Relaxed crystal structures

AgBiS2 (R-3m), relaxed in r2SCANh:
{"group": "R-3m", "cell": {"a": 4.024, "c": 19.041}, "sites": [["Ag", "3a", 0, 0, 0], ["Bi", "3b", 0, 0, 0.5], ["S", "6c", 0, 0, 0.2518]]}

AgScS2 (R-3m), relaxed in r2SCANh:
{"group": "R-3m", "cell": {"a": 3.763, "c": 19.046}, "sites": [["Ag", "3a", 0, 0, 0], ["Sc", "3b", 0, 0, 0.5], ["S", "6c", 0, 0, 0.2412]]}

AgBS3 (Cc), relaxed in r2SCANh:
{"group": "Cc", "cell": {"a": 8.124, "b": 11.193, "c": 5.774, "beta": 130.1}, "sites": [["Ag", "4a", 0.5, 0.2356, 0.771], ["B", "4a", -0.2112, 0.0196, -0.2612], ["S", "4a", -0.0366, 0.0505, 0.1603], ["S", "4a", 0.5391, 0.9212, 0.6041], ["S", "4a", 0.6817, 0.8359, 0.0163]]}

AgCuS (Cmcm), relaxed in r2SCANh:
{"group": "Cmcm", "cell": {"a": 4.558, "b": 7.615, "c": 6.691}, "sites": [["Cu", "4a", 0, 0, 0], ["Ag", "4c", 0, 0.4804, 0.25], ["S", "4c", 0, 0.8236, 0.25]]}

AgCuS (Pbcm), relaxed in r2SCANh:
{"group": "Pbcm", "cell": {"a": 4.421, "b": 7.874, "c": 6.796}, "sites": [["Cu", "4a", 0, 0, 0], ["S", "4d", 0.2672, 0.0716, 0.25], ["Ag", "4d", 0.7569, 0.2471, 0.25]]}

Ag3CuS2 (C2/m), relaxed in r2SCANh:
{"group": "C2/m", "cell": {"a": 7.325, "b": 4.646, "c": 7.138, "beta": 97.28}, "sites": [["Cu", "2a", 0, 0, 0], ["Ag", "2c", 0, 0, 0.5], ["Ag", "4i", 0.5517, 0, 0.2204], ["S", "4i", 0.1948, 0, 0.2513]]}

Ag5Cu3S4 (C2/m), relaxed in r2SCANh:
{"group": "C2/m", "cell": {"a": 7.504, "b": 4.589, "c": 13.854, "beta": 93.25}, "sites": [["Cu", "2a", 0, 0, 0], ["Cu", "4i", 0.0195, 0, 0.2443], ["Ag", "2c", 0, 0, 0.5], ["Ag", "4i", 0.4857, 0, 0.1224], ["Ag", "4i", 0.5503, 0, 0.3568], ["S", "4i", 0.8336, 0, 0.1208], ["S", "4i", 0.1997, 0, 0.3701]]}

Ag3BS3 (R3), relaxed in r2SCANh:
{"group": "R3", "cell": {"a": 10.389, "c": 4.474}, "sites": [["B", "3a", 0, 0, 0], ["S", "9b", 0.202, 0.1156, 0.0133], ["Ag", "9b", 0.1939, 0.8521, 0.1893]]}

Ag2BeS2 (Ibam), relaxed in r2SCANh:
{"group": "Ibam", "cell": {"a": 6.474, "b": 9.548, "c": 5.61}, "sites": [["Be", "4a", 0, 0, 0.25], ["S", "8j", 0.1834, 0.1124, 0], ["Ag", "8j", 0.0818, 0.3667, 0]]}

Ag5Cu3S4 (P2/m), relaxed in r2SCANh:
{"group": "P2/m", "cell": {"a": 7.497, "b": 4.604, "c": 6.913, "beta": 92.39}, "sites": [["Cu", "1a", 0, 0, 0], ["Ag", "1c", 0, 0, 0.5], ["Cu", "1e", 0.5, 0.5, 0], ["Cu", "1h", 0.5, 0.5, 0.5], ["S", "2m", 0.1906, 0, 0.2362], ["S", "2n", 0.6758, 0.5, 0.2578], ["Ag", "2m", 0.5363, 0, 0.2437], ["Ag", "2n", 0.0318, 0.5, 0.2245]]}

Ag5Cu3S4 (Pmm2), relaxed in r2SCANh:
{"group": "Pmm2", "cell": {"a": 4.083, "b": 8.181, "c": 6.964}, "sites": [["Ag", "2g", 0, 0.2496, 0.005], ["Ag", "2h", 0.5, 0.2432, 0.5401], ["S", "1a", 0, 0, 0.8245], ["Cu", "1a", 0, 0, 0.4848], ["S", "1c", 0.5, 0, 0.332], ["Cu", "1c", 0.5, 0, 0.9912], ["S", "1b", 0, 0.5, 0.1861], ["Ag", "1b", 0, 0.5, 0.5345], ["S", "1d", 0.5, 0.5, 0.7286], ["Cu", "1d", 0.5, 0.5, 0.0553]]}
